Relaxed point defects in CdGe2O5 (Pbam)

Each is one defect in a periodic cell, named by the atoms that it adds and removes. Nearby atoms may have rearranged, and its site needn't be the most stable one. Unless it was free, the lattice is the bulk crystal's, which may come from another functional.

One O vacancy (Cd16Ge32O79, charge +2), loosely relaxed in r2SCAN:
127
Lattice="0 0 11.4309 -7.3475 -8.1834 5.7155 7.3475 -8.1834 5.7155" pbc="T T T"
O -1.114 -3.448 2.88
Ge 0.965 -1.392 2.933
O -0.81 -5.779 4.229
Ge -0.023 -4.108 4.338
O 0.784 -2.374 4.373
O -2.513 -7.668 5.706
O 4.808 -7.669 5.708
Cd 0.961 -6.869 5.72
Cd -2.682 -5.404 5.703
Cd 4.648 -5.416 5.665
O 1.144 -4.596 5.721
O -1.167 -3.598 5.731
Cd -1.039 -1.331 5.764
Ge -3.637 -8.185 7.111
Ge 3.635 -8.181 7.111
Ge -0.005 -4.097 7.135
O -2.774 -9.832 7.194
O 4.592 -9.784 7.218
O -4.59 -6.579 7.215
O 2.77 -6.534 7.192
O -0.837 -5.767 7.203
O 0.834 -2.417 7.194
O 0 -8.182 7.391
O 3.71 -4.162 7.381
O -3.687 -4.149 7.379
O 0 0 7.366
O -1.123 -11.665 8.583
Ge -2.83 -11.038 8.574
Ge 4.51 -11.014 8.579
Ge 0.813 -9.394 8.585
O -4.734 -8.921 8.571
O 2.565 -8.858 8.58
O -2.566 -7.509 8.581
O 4.729 -7.439 8.572
Ge -0.816 -6.971 8.584
Ge -4.509 -5.351 8.579
Ge 2.828 -5.329 8.574
O 1.122 -4.701 8.584
O -1.131 -3.451 8.579
Ge 0.836 -1.215 8.565
O 7.341 -8.188 9.164
O -3.68 -12.242 9.762
O 3.678 -12.22 9.766
O -0.002 -8.183 9.773
O -3.678 -4.144 9.765
O 3.68 -4.126 9.762
O 0 -0.001 9.76
O 4.565 -9.797 9.949
O -4.566 -6.567 9.948
O -0.822 -13.965 9.959
Ge 0.004 -12.281 10.027
O 0.806 -10.597 9.976
O -2.784 -9.849 9.967
Ge -3.639 -8.19 10.041
Ge 3.638 -8.175 10.042
O 2.779 -6.519 9.966
O -0.81 -5.768 9.974
Ge -0.005 -4.084 10.027
O 0.823 -2.402 9.96
Cd 1.075 -15.031 11.316
Cd -1.074 -1.335 11.317
O 1.183 -12.775 11.423
Cd 2.685 -10.95 11.441
Cd -0.967 -9.529 11.439
O -4.819 -8.698 11.434
O 2.511 -8.686 11.446
O -2.512 -7.68 11.446
O 4.818 -7.666 11.434
Cd 0.965 -6.837 11.439
Cd -2.687 -5.415 11.442
O -1.184 -3.59 11.423
O -1.142 -11.848 11.476
Cd -4.632 -10.981 11.489
Cd 4.633 -5.385 11.49
O 1.141 -4.52 11.475
O -0.619 -14.182 12.834
Ge 0.059 -12.3 12.837
Ge -3.659 -8.189 12.844
Ge 3.657 -8.177 12.844
Ge -0.059 -4.066 12.836
O 0.621 -2.186 12.833
O 0.81 -10.602 12.92
O -2.849 -9.899 12.907
O 4.458 -9.886 12.907
O -4.457 -6.479 12.907
O 2.847 -6.468 12.907
O -0.813 -5.764 12.918
O 0 -8.182 13.085
O 1.115 -12.915 14.311
O -1.138 -11.828 14.279
Ge -2.832 -11.11 14.285
Ge 4.472 -11.106 14.283
Ge 0.817 -9.379 14.283
O -4.794 -8.791 14.289
O 2.53 -8.781 14.281
O -2.53 -7.587 14.281
O 4.793 -7.573 14.289
Ge -0.817 -6.986 14.281
Ge -4.471 -5.259 14.283
Ge 2.831 -5.258 14.286
O 1.137 -4.54 14.278
Ge -0.966 -14.975 14.364
O -0.001 -8.183 15.477
O 0.809 -10.586 15.662
O -2.823 -9.888 15.66
O 4.441 -9.884 15.66
Ge -3.639 -8.191 15.726
Ge 3.64 -8.175 15.726
O -4.439 -6.481 15.66
O 2.822 -6.48 15.66
O -0.779 -13.994 15.804
Ge 0.023 -12.257 15.769
Cd -4.648 -10.951 17.095
Cd 2.682 -10.961 17.133
O -4.809 -8.696 17.139
O 2.513 -8.699 17.136
Cd 1.039 -15.034 17.196
O 1.167 -12.767 17.163
O -1.144 -11.771 17.153
Cd -0.963 -9.498 17.153
O -0.833 -13.949 18.625
Ge 0.006 -12.269 18.567
O 0.837 -10.598 18.636
O -3.71 -12.207 18.812
O 3.687 -12.215 18.81
Ge -0.836 -15.152 19.996
O 1.132 -12.914 20.012

One Cd vacancy (Cd15Ge32O80, charge -2), relaxed in r2SCAN:
127
Lattice="0 0 11.4309 -7.3475 -8.1834 5.7155 7.3475 -8.1834 5.7155" pbc="T T T"
O -1.124 -3.457 2.85
Ge 0.809 -1.186 2.87
O 3.644 -4.101 4.045
O -0.858 -5.777 4.225
O 0.805 -2.407 4.248
Ge -0.025 -4.097 4.304
O -2.501 -7.721 5.714
O 4.798 -7.665 5.713
Cd 0.969 -6.882 5.713
Cd -2.76 -5.411 5.713
Cd 4.686 -5.414 5.714
O 1.124 -4.607 5.712
O -1.177 -3.605 5.713
Cd -0.967 -1.296 5.714
Ge -3.716 -8.169 7.097
Ge 3.668 -8.182 7.12
Ge -0.023 -4.098 7.12
O -2.892 -9.886 7.199
O 4.504 -9.851 7.174
O 2.8 -6.523 7.192
O -4.326 -6.431 7.197
O -0.857 -5.778 7.197
O 0.806 -2.408 7.177
O 0.002 -8.2 7.387
O 7.255 -8.248 7.448
O 3.644 -4.103 7.38
O -1.111 -11.615 8.562
Ge -2.849 -11.089 8.571
Ge 4.503 -11.028 8.567
Ge 0.824 -9.415 8.579
O -4.814 -8.768 8.576
O 2.56 -8.85 8.58
O -2.518 -7.629 8.587
O 4.766 -7.514 8.58
Ge -0.829 -6.983 8.581
Ge -4.473 -5.286 8.571
Ge 2.836 -5.321 8.573
O 1.11 -4.732 8.562
O -1.124 -3.457 8.573
Ge 0.811 -1.187 8.556
O 3.619 -12.161 9.745
O 0.014 -8.182 9.771
O -3.633 -4.098 9.77
O 3.69 -4.14 9.764
O -0.947 -13.92 9.886
O 4.593 -9.806 9.933
O 2.779 -6.534 9.945
O 0.892 -2.428 9.92
Ge 0.018 -12.358 10.046
O 0.8 -10.616 9.951
O -2.863 -9.892 9.963
Ge -3.659 -8.192 10.017
Ge 3.678 -8.18 10.022
O -4.468 -6.497 9.962
O -0.833 -5.758 9.956
Ge 0.011 -4.069 10.023
O 1.159 -12.795 11.429
O -1.154 -11.799 11.428
Cd -4.673 -10.963 11.427
Cd 2.617 -10.971 11.428
Cd -0.985 -9.548 11.428
O -4.806 -8.694 11.427
O 2.543 -8.724 11.428
O -2.501 -7.703 11.428
O 4.802 -7.639 11.429
Cd 0.976 -6.868 11.427
Cd -2.668 -5.418 11.427
Cd 4.688 -5.399 11.428
O 1.155 -4.595 11.428
O -1.12 -3.53 11.427
Cd -0.879 -1.2 11.427
Ge 0.018 -12.358 12.811
Ge -3.659 -8.192 12.838
Ge 3.676 -8.18 12.834
Ge 0.011 -4.069 12.832
O 0.8 -10.615 12.907
O -2.863 -9.893 12.892
O 4.591 -9.806 12.923
O -4.466 -6.497 12.892
O 2.778 -6.535 12.911
O -0.831 -5.758 12.897
O 0.89 -2.427 12.936
O -0.944 -13.923 12.97
O 3.621 -12.166 13.109
O 0.015 -8.181 13.084
O -3.631 -4.099 13.084
O 3.691 -4.143 13.092
Ge -0.824 -15.155 14.288
O 1.127 -12.938 14.293
O -1.112 -11.616 14.293
Ge -2.849 -11.089 14.284
Ge 4.503 -11.029 14.289
Ge 0.823 -9.413 14.278
O 2.56 -8.85 14.277
O -4.813 -8.767 14.28
O -2.517 -7.631 14.267
O 4.765 -7.514 14.277
Ge -0.828 -6.983 14.273
Ge -4.472 -5.284 14.284
Ge 2.836 -5.321 14.283
O 1.111 -4.73 14.294
O 7.256 -8.246 15.406
O 0.036 -16.318 15.531
O 0.002 -8.198 15.469
O -0.842 -13.936 15.681
Ge 0.001 -12.27 15.728
O 0.869 -10.611 15.662
O -2.888 -9.885 15.656
O 4.503 -9.852 15.683
Ge 3.669 -8.182 15.737
O 2.799 -6.523 15.663
O -4.319 -6.429 15.657
Ge -3.713 -8.17 15.757
Cd 1.026 -15.024 17.145
O 1.153 -12.77 17.143
O -1.132 -11.739 17.144
Cd 2.707 -10.962 17.142
Cd -4.644 -10.939 17.143
Cd -1.032 -9.496 17.144
O -4.826 -8.692 17.142
O 2.515 -8.693 17.144
O -0.841 -13.936 18.604
Ge 0.002 -12.271 18.56
O 0.872 -10.613 18.627
O 0.035 -16.318 18.761
Ge -0.825 -15.152 19.999
O 1.127 -12.941 19.996

One Cd vacancy (Cd15Ge32O80, charge -1, atomic moments summing to 0.9 μB), relaxed in r2SCAN:
127
Lattice="0 0 11.4309 -7.3475 -8.1834 5.7155 7.3475 -8.1834 5.7155" pbc="T T T"
O -1.121 -3.461 2.849
Ge 0.809 -1.189 2.87
O 3.652 -4.112 4.046
O -0.855 -5.779 4.227
O 0.809 -2.406 4.247
Ge -0.02 -4.096 4.305
O -2.508 -7.721 5.713
O 4.796 -7.659 5.713
Cd 0.971 -6.88 5.712
Cd -2.734 -5.405 5.713
Cd 4.679 -5.419 5.712
O 1.128 -4.604 5.712
O -1.173 -3.603 5.713
Cd -0.966 -1.298 5.713
Ge -3.707 -8.165 7.115
Ge 3.665 -8.183 7.119
Ge -0.019 -4.097 7.12
O -2.906 -9.886 7.187
O 4.511 -9.848 7.173
O 2.793 -6.528 7.194
O -4.332 -6.428 7.186
O -0.853 -5.78 7.196
O 0.81 -2.406 7.181
O -0.002 -8.205 7.384
O 7.266 -8.242 7.442
O 3.652 -4.114 7.378
O -1.116 -11.615 8.56
Ge -2.859 -11.093 8.572
Ge 4.509 -11.025 8.565
Ge 0.828 -9.413 8.577
O 2.562 -8.855 8.581
O -4.814 -8.76 8.572
O -2.519 -7.627 8.583
O 4.767 -7.511 8.576
Ge -0.822 -6.984 8.579
Ge -4.475 -5.277 8.575
Ge 2.832 -5.325 8.572
O 1.11 -4.727 8.564
O -1.12 -3.46 8.575
Ge 0.809 -1.187 8.557
O 3.622 -12.169 9.749
O 0.013 -8.193 9.77
O -3.636 -4.09 9.767
O 3.682 -4.134 9.763
O -0.924 -13.928 9.899
O 4.59 -9.809 9.934
O 2.783 -6.534 9.947
O 0.892 -2.424 9.925
Ge 0.004 -12.344 10.026
O 0.803 -10.622 9.961
O -2.868 -9.892 9.956
Ge -3.663 -8.19 10.02
Ge 3.681 -8.179 10.022
O -4.466 -6.494 9.957
O -0.828 -5.765 9.956
Ge 0.011 -4.071 10.025
O 1.163 -12.79 11.429
O -1.144 -11.8 11.428
Cd -4.676 -10.966 11.427
Cd 2.634 -10.961 11.429
Cd -0.998 -9.539 11.428
O -4.811 -8.692 11.427
O 2.544 -8.725 11.427
O -2.504 -7.702 11.428
O 4.805 -7.64 11.429
Cd 0.977 -6.87 11.427
Cd -2.665 -5.414 11.428
Cd 4.68 -5.399 11.428
O 1.157 -4.596 11.428
O -1.122 -3.536 11.428
Cd -0.893 -1.204 11.428
Ge 0.004 -12.344 12.831
Ge -3.664 -8.19 12.835
Ge 3.679 -8.178 12.834
Ge 0.012 -4.072 12.831
O 0.802 -10.621 12.897
O -2.869 -9.892 12.899
O 4.589 -9.809 12.922
O -4.466 -6.494 12.898
O 2.781 -6.534 12.908
O -0.827 -5.766 12.897
O 0.892 -2.425 12.932
O -0.921 -13.929 12.954
O 3.625 -12.172 13.106
O 0.012 -8.193 13.086
O -3.634 -4.092 13.088
O 3.683 -4.137 13.093
Ge -0.824 -15.162 14.29
O 1.124 -12.935 14.288
O -1.118 -11.617 14.294
Ge -2.859 -11.093 14.283
Ge 4.509 -11.026 14.291
Ge 0.827 -9.411 14.281
O 2.562 -8.855 14.275
O -4.814 -8.759 14.284
O -2.519 -7.626 14.272
O 4.767 -7.511 14.28
Ge -0.822 -6.984 14.276
Ge -4.474 -5.277 14.28
Ge 2.832 -5.325 14.284
O 1.11 -4.727 14.293
O 7.265 -8.241 15.414
O 0.036 -16.319 15.528
O -0.002 -8.203 15.472
O -0.846 -13.933 15.672
Ge 0 -12.273 15.735
O 0.866 -10.615 15.657
O -2.903 -9.885 15.667
O 4.512 -9.847 15.682
Ge -3.704 -8.165 15.741
Ge 3.666 -8.183 15.737
O 2.793 -6.529 15.661
O -4.328 -6.428 15.668
Cd 1.025 -15.027 17.143
O 1.154 -12.776 17.143
O -1.139 -11.737 17.144
Cd 2.707 -10.962 17.143
Cd -4.657 -10.943 17.143
Cd -1.024 -9.498 17.144
O -4.822 -8.678 17.142
O 2.514 -8.698 17.143
O -0.846 -13.934 18.613
Ge 0.001 -12.273 18.552
O 0.869 -10.617 18.632
O 0.037 -16.319 18.76
Ge -0.824 -15.162 19.995
O 1.124 -12.938 19.999

One Ge vacancy (Cd16Ge31O80, charge -4), loosely relaxed in r2SCAN:
127
Lattice="0 0 11.4309 -7.3475 -8.1834 5.7155 7.3475 -8.1834 5.7155" pbc="T T T"
O -0.096 -0.228 1.721
O -1.076 -3.378 2.874
Ge 0.852 -1.245 2.885
O 3.623 -4.153 4.03
O -0.865 -5.767 4.287
Ge 0 -4.093 4.327
O 0.866 -2.418 4.288
O -2.525 -7.715 5.731
O 4.769 -7.617 5.701
Cd 0.966 -6.903 5.691
Cd -2.77 -5.367 5.736
O 1.136 -4.623 5.731
O -1.135 -3.561 5.731
Cd -0.964 -1.281 5.692
Ge -3.678 -8.171 7.149
Ge 3.658 -8.173 7.115
Ge 0.001 -4.093 7.135
O -2.953 -9.908 7.2
O 4.536 -9.825 7.168
O 2.722 -6.566 7.219
O -4.341 -6.43 7.236
O -0.911 -5.73 7.215
O 0.913 -2.455 7.217
O -0.023 -8.152 7.35
O 3.69 -4.191 7.427
O 0.026 -0.032 7.351
O -1.134 -11.675 8.445
Ge 0.805 -9.376 8.529
Ge -2.846 -11.141 8.586
Ge 4.518 -11.018 8.558
O 2.568 -8.886 8.559
O -4.828 -8.695 8.6
O -2.489 -7.673 8.588
O 4.751 -7.529 8.57
Ge -0.826 -6.953 8.58
Ge 2.827 -5.359 8.587
Ge -4.477 -5.247 8.644
O 1.085 -4.788 8.588
O -1.084 -3.397 8.587
Ge 0.827 -1.232 8.583
O 3.726 -12.215 9.745
O 0.044 -8.115 9.74
O -0.043 -0.071 9.74
O -7.283 -8.118 9.787
O 3.594 -4.143 9.806
O -3.596 -4.039 9.806
O -0.78 -14 9.875
O 0.782 -10.552 9.874
O 4.621 -9.812 9.919
Ge 0.001 -12.276 10.04
O -2.945 -9.923 9.952
Ge 3.692 -8.211 10.014
O 2.794 -6.566 9.956
O -4.291 -6.476 10.027
O -0.918 -5.726 9.955
Ge 0 -4.093 10.045
O 0.919 -2.46 9.956
Ge -3.619 -8.209 10.055
O 1.333 -12.813 11.083
O -1.331 -11.738 11.083
O 2.58 -8.752 11.416
O -4.821 -8.653 11.445
O 4.824 -7.66 11.422
Cd 1.001 -6.924 11.414
Cd 4.704 -5.403 11.413
O 1.107 -4.673 11.449
O -1.106 -3.513 11.449
Cd -1 -1.26 11.414
Cd -4.577 -11.001 11.451
O -2.445 -7.803 11.482
Cd -2.701 -5.426 11.464
Cd 0.958 -14.869 11.609
Cd -2.43 -13.541 11.558
Cd 2.432 -11.01 11.556
Cd -0.957 -9.684 11.611
O -0.763 -14.17 12.842
O 0.767 -10.381 12.844
Ge 3.69 -8.195 12.83
O 4.626 -9.804 12.935
Ge -3.668 -8.196 12.864
O -4.393 -6.46 12.914
O 2.813 -6.543 12.883
Ge 0.001 -4.093 12.857
O -3.007 -9.938 12.953
O -1.015 -5.657 12.99
O 1.018 -2.528 12.991
O 3.659 -12.179 13.142
O 3.684 -4.171 13.08
O 0.1 -7.956 13.155
Ge -0.826 -15.158 14.27
Ge 4.522 -11.01 14.303
Ge 0.829 -9.394 14.273
O 2.6 -8.841 14.286
O -4.857 -8.695 14.304
O -2.518 -7.673 14.316
O 4.781 -7.482 14.274
Ge -0.85 -6.939 14.316
Ge 2.831 -5.35 14.274
Ge -4.5 -5.228 14.301
O 1.077 -4.807 14.306
O 1.156 -13.143 14.39
O -1.154 -11.413 14.386
Ge -2.868 -11.122 14.36
Ge 0 -12.276 15.531
O -0.063 -8.251 15.503
O -0.975 -13.901 15.596
O 0.975 -10.652 15.598
O 2.727 -6.557 15.634
O -3.052 -9.891 15.742
O 4.556 -9.803 15.671
Ge 3.659 -8.157 15.73
O -4.4 -6.446 15.666
Ge -3.725 -8.159 15.771
Cd 1.05 -15 17.116
O 1.133 -12.792 17.078
O -1.132 -11.76 17.077
Cd 2.644 -10.966 17.129
Cd -1.049 -9.553 17.117
O 2.525 -8.709 17.137
Cd -4.644 -10.942 17.179
O -4.899 -8.566 17.197
O -0.798 -13.999 18.547
Ge 0 -12.277 18.467
O 0.797 -10.553 18.547
O 3.665 -12.198 18.795
O 1.135 -12.877 19.875
Ge -0.804 -15.175 19.96

One Ge vacancy (Cd16Ge31O80, charge -3, atomic moments summing to 0.8 μB), loosely relaxed in r2SCAN:
127
Lattice="0 0 11.4309 -7.3475 -8.1834 5.7155 7.3475 -8.1834 5.7155" pbc="T T T"
O -0.09 -0.21 1.712
O -1.096 -3.408 2.884
Ge 0.844 -1.238 2.883
O 3.691 -4.158 4.048
O -0.854 -5.772 4.28
Ge 0.001 -4.094 4.327
O 0.853 -2.414 4.281
O -2.545 -7.69 5.723
O 4.782 -7.646 5.704
Cd 0.972 -6.899 5.7
Cd -2.739 -5.374 5.742
O 1.143 -4.609 5.732
O -1.14 -3.576 5.731
Cd -0.966 -1.286 5.7
Ge -3.687 -8.167 7.146
Ge 3.66 -8.183 7.119
Ge 0.002 -4.092 7.137
O -2.929 -9.889 7.19
O 4.514 -9.851 7.182
O 2.755 -6.548 7.212
O -4.397 -6.447 7.227
O -0.873 -5.754 7.21
O 0.879 -2.432 7.213
O -0.022 -8.181 7.351
O 3.699 -4.16 7.414
O -1.124 -11.647 8.456
Ge 0.822 -9.388 8.526
Ge -2.855 -11.116 8.565
Ge 4.505 -11.029 8.582
O 2.567 -8.867 8.566
O -4.811 -8.74 8.604
O -2.496 -7.657 8.581
O 4.754 -7.552 8.577
Ge -0.816 -6.977 8.579
Ge -4.496 -5.263 8.638
Ge 2.836 -5.333 8.579
O 1.101 -4.752 8.583
O -1.099 -3.432 8.582
Ge 0.815 -1.212 8.582
O 0.033 -8.161 9.744
O 3.651 -12.207 9.772
O -7.289 -8.118 9.781
O -3.599 -4.065 9.794
O 3.597 -4.113 9.796
O -0.812 -13.964 9.865
Ge -0.009 -12.268 9.923
O 0.826 -10.59 9.864
O 4.593 -9.825 9.945
O 2.804 -6.54 9.949
O -2.888 -9.933 9.962
Ge 3.69 -8.194 10.021
O -4.304 -6.496 10.015
O -0.878 -5.753 9.954
Ge -0.001 -4.095 10.039
O 0.874 -2.433 9.959
Ge -3.607 -8.218 10.054
O 1.187 -12.789 11.201
O -1.198 -11.757 11.183
O -4.807 -8.675 11.439
O 2.568 -8.713 11.416
O 4.827 -7.656 11.428
Cd 0.997 -6.903 11.415
Cd -2.68 -5.439 11.45
Cd 4.687 -5.386 11.408
O 1.119 -4.649 11.443
O -1.119 -3.542 11.445
Cd -1.004 -1.29 11.414
Cd -4.597 -10.998 11.454
Cd 2.498 -10.978 11.54
O -2.444 -7.793 11.48
Cd 0.895 -14.949 11.605
Cd -2.468 -13.561 11.557
Cd -0.893 -9.629 11.627
O -0.794 -14.169 12.84
O 0.824 -10.398 12.84
Ge 3.688 -8.182 12.835
O -2.953 -9.919 12.949
O 4.592 -9.818 12.926
Ge -3.665 -8.2 12.86
O -4.426 -6.479 12.906
O 2.826 -6.52 12.896
Ge 0.002 -4.095 12.856
O -0.97 -5.682 12.977
O 0.98 -2.513 12.98
O 3.654 -12.209 13.127
O -7.326 -8.19 13.07
O 0.076 -7.995 13.139
O 3.661 -4.132 13.092
Ge -0.836 -15.152 14.275
Ge 4.513 -11.032 14.294
Ge 0.844 -9.407 14.271
O 2.598 -8.814 14.294
O -4.852 -8.713 14.3
O -2.545 -7.616 14.324
O 4.783 -7.494 14.28
Ge -0.843 -6.954 14.315
Ge -4.496 -5.251 14.281
Ge 2.844 -5.339 14.295
O 1.096 -4.781 14.316
O 1.141 -13.144 14.383
O -1.14 -11.41 14.375
Ge -2.85 -11.101 14.359
Ge 0.001 -12.274 15.516
O -0.052 -8.251 15.495
O 7.314 -8.21 15.462
O -0.973 -13.9 15.603
O 0.972 -10.649 15.607
O -3.035 -9.867 15.734
O 4.548 -9.821 15.663
Ge 3.661 -8.165 15.737
O 2.752 -6.542 15.657
O -4.48 -6.433 15.68
Ge -3.743 -8.148 15.77
Cd 1.047 -15.007 17.094
O 1.135 -12.798 17.078
O -1.127 -11.752 17.072
Cd 2.665 -10.979 17.125
Cd -1.046 -9.54 17.096
O 2.525 -8.71 17.142
Cd -4.666 -10.933 17.166
O -4.906 -8.578 17.194
Ge 0.003 -12.274 18.438
O -0.82 -13.971 18.558
O 0.829 -10.58 18.559
O 3.695 -12.244 18.815
O 1.124 -12.899 19.899
Ge -0.817 -15.163 19.956

One interstitial O atom (Cd16Ge32O81, charge -2), loosely relaxed in r2SCAN:
129
Lattice="0 0 11.4309 -7.3475 -8.1834 5.7155 7.3475 -8.1834 5.7155" pbc="T T T"
Ge 1.069 -1.319 2.801
O -1.236 -3.655 2.932
O 3.664 -4.126 4.074
O -0.764 -5.828 4.283
Ge 0.012 -4.109 4.322
O 0.743 -2.403 4.294
Cd -0.936 -1.299 5.643
O -2.475 -7.627 5.691
O 4.813 -7.629 5.727
Cd 0.996 -6.851 5.704
Cd -2.671 -5.354 5.718
Cd 4.642 -5.374 5.708
O 1.171 -4.587 5.736
O -1.143 -3.597 5.735
Ge 3.684 -8.165 7.132
Ge -3.586 -8.115 7.146
O -4.308 -6.341 7.14
Ge 0.02 -4.067 7.133
O 4.488 -9.861 7.195
O -2.644 -9.735 7.215
O 2.837 -6.495 7.209
O -0.815 -5.736 7.209
O 0.883 -2.409 7.215
O -7.152 -8.046 7.336
O 0.077 -8.123 7.394
O -4.856 -10.664 8.065
Ge -3.078 -10.994 8.514
O -1.181 -11.6 8.574
Ge 4.488 -11.054 8.592
Ge 0.825 -9.376 8.586
O 2.565 -8.813 8.584
O -4.809 -8.342 8.604
O 4.839 -7.558 8.566
O -2.477 -7.488 8.61
Ge -0.765 -6.938 8.582
Ge 2.853 -5.271 8.579
Ge -4.445 -5.193 8.564
O 1.13 -4.694 8.596
O -1.114 -3.442 8.575
Ge 0.822 -1.186 8.582
O -7.279 -8.22 9.715
O 3.611 -12.233 9.786
O 0.015 -8.177 9.783
O -0.868 -13.93 9.942
O 2.851 -6.492 9.947
Ge -0.08 -12.239 10.001
O 0.813 -10.581 9.96
O -2.918 -9.814 9.964
O 4.537 -9.844 9.958
Ge 3.7 -8.171 10.016
Ge -3.643 -8.09 10.04
O -4.346 -6.316 10.027
O -0.764 -5.765 9.974
Ge -0.011 -4.054 10.045
O 0.821 -2.378 9.98
Cd 1.058 -15.005 11.424
O 1.09 -12.77 11.413
O -1.185 -11.731 11.438
Cd -4.661 -10.918 11.375
Cd 2.632 -10.944 11.421
Cd -1.032 -9.485 11.411
O 2.549 -8.699 11.414
O -4.83 -8.611 11.433
O 4.82 -7.629 11.418
Cd 0.977 -6.837 11.438
Cd -2.713 -5.373 11.423
Cd 4.723 -5.406 11.351
O -1.237 -3.648 11.393
O -2.509 -7.651 11.475
O 1.126 -4.522 11.481
Cd -0.994 -1.238 11.45
Ge -0.039 -12.277 12.833
Ge 3.676 -8.153 12.826
O -0.917 -13.905 12.936
O 0.825 -10.616 12.903
O -2.865 -9.841 12.918
O 4.626 -9.755 12.904
Ge -3.686 -8.156 12.858
O 2.692 -6.582 12.938
O -4.535 -6.49 12.935
O -0.834 -5.813 12.896
Ge -0.102 -4.092 12.855
O 0.266 -2.299 12.91
O -3.674 -12.255 13.112
O 3.669 -12.118 13.085
O 0.002 -8.211 13.097
O 7.324 -8.2 13.095
Ge -0.732 -15.194 14.256
O 1.133 -12.925 14.269
O -1.124 -11.618 14.308
Ge -2.858 -11.041 14.307
Ge 4.53 -10.952 14.276
Ge 0.842 -9.415 14.279
O 2.596 -8.905 14.286
O -4.794 -8.796 14.314
O -2.546 -7.537 14.3
O 4.766 -7.446 14.274
Ge -0.806 -6.993 14.296
Ge -4.534 -5.274 14.302
Ge 2.855 -5.296 14.262
O 1.096 -4.719 14.271
O -3.704 -12.23 15.502
O 3.656 -12.105 15.46
O 0.02 -8.221 15.474
O 2.777 -6.53 15.643
O -0.777 -13.97 15.655
Ge 0.026 -12.276 15.741
O 0.867 -10.614 15.662
O -2.818 -9.836 15.679
O 4.627 -9.749 15.653
Ge 3.68 -8.15 15.735
O -4.5 -6.489 15.672
Ge -3.649 -8.167 15.762
Cd 0.982 -15.031 17.116
O -1.141 -11.756 17.121
O 2.545 -8.687 17.147
O 1.149 -12.752 17.172
Cd 2.673 -10.941 17.176
Cd -0.956 -9.482 17.152
O -4.767 -8.654 17.191
Cd -4.694 -10.95 17.258
O -0.763 -13.966 18.594
Ge -0.05 -12.24 18.575
O 0.813 -10.564 18.626
O -3.425 -12.522 18.806
O 3.647 -12.259 18.832
Ge -0.825 -15.133 19.993
O 1.098 -12.866 20.016
O 0.021 -16.313 21.19

One interstitial O atom (Cd16Ge32O81, charge -1, atomic moments summing to 0.9 μB), loosely relaxed in r2SCAN:
129
Lattice="0 0 11.4309 -7.3475 -8.1834 5.7155 7.3475 -8.1834 5.7155" pbc="T T T"
Ge 0.903 -1.229 2.838
O -1.22 -3.621 2.908
O 3.7 -4.131 4.053
O -0.723 -5.82 4.258
Ge 0.004 -4.089 4.314
O 0.698 -2.363 4.291
O -2.469 -7.626 5.682
O 4.808 -7.639 5.721
Cd 0.988 -6.845 5.71
Cd -2.672 -5.361 5.717
Cd 4.646 -5.379 5.716
O 1.172 -4.56 5.722
O -1.153 -3.607 5.73
Cd -0.964 -1.299 5.684
Ge 3.675 -8.164 7.131
Ge -3.566 -8.119 7.126
Ge 0.016 -4.068 7.13
O 4.499 -9.854 7.198
O -2.648 -9.749 7.216
O 2.836 -6.489 7.202
O -4.35 -6.391 7.15
O -0.809 -5.745 7.201
O 0.857 -2.396 7.204
O 0.068 -8.136 7.393
O -7.202 -8.035 7.368
O -4.804 -10.541 8.182
Ge -2.965 -11.007 8.543
O -1.159 -11.615 8.573
Ge 4.482 -11.051 8.589
Ge 0.83 -9.383 8.583
O 2.565 -8.814 8.583
O -4.801 -8.48 8.583
O -2.487 -7.494 8.605
O 4.821 -7.547 8.569
Ge -0.764 -6.945 8.581
Ge 2.853 -5.272 8.577
Ge -4.462 -5.227 8.562
O 1.131 -4.688 8.588
O -1.12 -3.449 8.573
Ge 0.822 -1.184 8.579
O -7.326 -8.174 9.742
O 3.625 -12.243 9.781
O 0.017 -8.183 9.779
O 2.84 -6.491 9.949
O -0.863 -13.932 9.952
Ge -0.053 -12.252 10.011
O 0.828 -10.593 9.955
O -2.866 -9.821 9.974
O 4.531 -9.843 9.96
Ge 3.69 -8.167 10.021
Ge -3.626 -8.113 10.043
O -4.411 -6.391 9.992
O -0.77 -5.767 9.972
Ge -0.01 -4.058 10.034
O 0.818 -2.378 9.972
Cd 1.052 -15.021 11.423
O 1.105 -12.783 11.421
O -1.169 -11.731 11.434
Cd -4.662 -10.925 11.383
Cd 2.647 -10.944 11.421
Cd -1.001 -9.485 11.423
O 2.543 -8.692 11.422
O -4.813 -8.638 11.425
O 4.815 -7.632 11.426
Cd 0.983 -6.833 11.433
Cd -2.712 -5.383 11.421
Cd 4.702 -5.395 11.382
O -1.228 -3.641 11.395
Cd -1.008 -1.257 11.436
O -2.505 -7.643 11.468
O 1.133 -4.513 11.471
Ge -0.028 -12.272 12.834
Ge 3.674 -8.158 12.833
Ge -0.095 -4.083 12.842
O -0.927 -13.891 12.931
O 0.844 -10.617 12.904
O -2.849 -9.837 12.916
O 4.599 -9.778 12.913
Ge -3.679 -8.162 12.855
O -4.522 -6.493 12.923
O 2.731 -6.549 12.928
O -0.792 -5.81 12.9
O 0.359 -2.292 12.882
O -3.677 -12.247 13.105
O 3.661 -12.156 13.089
O 0.012 -8.212 13.092
O 7.335 -8.177 13.099
Ge -0.78 -15.141 14.271
O 1.122 -12.939 14.271
O -1.113 -11.601 14.303
Ge -2.851 -11.042 14.301
Ge 4.518 -10.986 14.281
Ge 0.843 -9.418 14.281
O 2.584 -8.874 14.284
O -4.792 -8.798 14.308
O -2.54 -7.53 14.294
O 4.767 -7.464 14.285
Ge -0.796 -7.004 14.29
Ge -4.523 -5.281 14.298
Ge 2.857 -5.302 14.271
O 1.147 -4.602 14.262
O -3.688 -12.241 15.493
O 3.668 -12.172 15.467
O 0.01 -8.234 15.474
O 2.767 -6.522 15.649
O -0.812 -13.942 15.666
Ge 0.023 -12.27 15.742
O 0.888 -10.621 15.66
O -2.821 -9.839 15.678
O 4.581 -9.784 15.662
Ge -3.645 -8.169 15.75
Ge 3.667 -8.156 15.737
O -4.497 -6.495 15.671
Cd 0.989 -15.034 17.131
O -1.136 -11.75 17.129
Cd -0.942 -9.488 17.148
O 2.534 -8.685 17.15
O 1.151 -12.767 17.166
Cd -4.696 -10.941 17.223
Cd 2.684 -10.946 17.167
O -4.756 -8.671 17.189
O -0.806 -13.95 18.607
Ge -0.03 -12.25 18.567
O 0.827 -10.576 18.626
O -3.537 -12.406 18.777
O 3.651 -12.261 18.826
Ge -0.829 -15.129 20.001
O 1.101 -12.891 20.012
O 0.013 -16.323 21.195
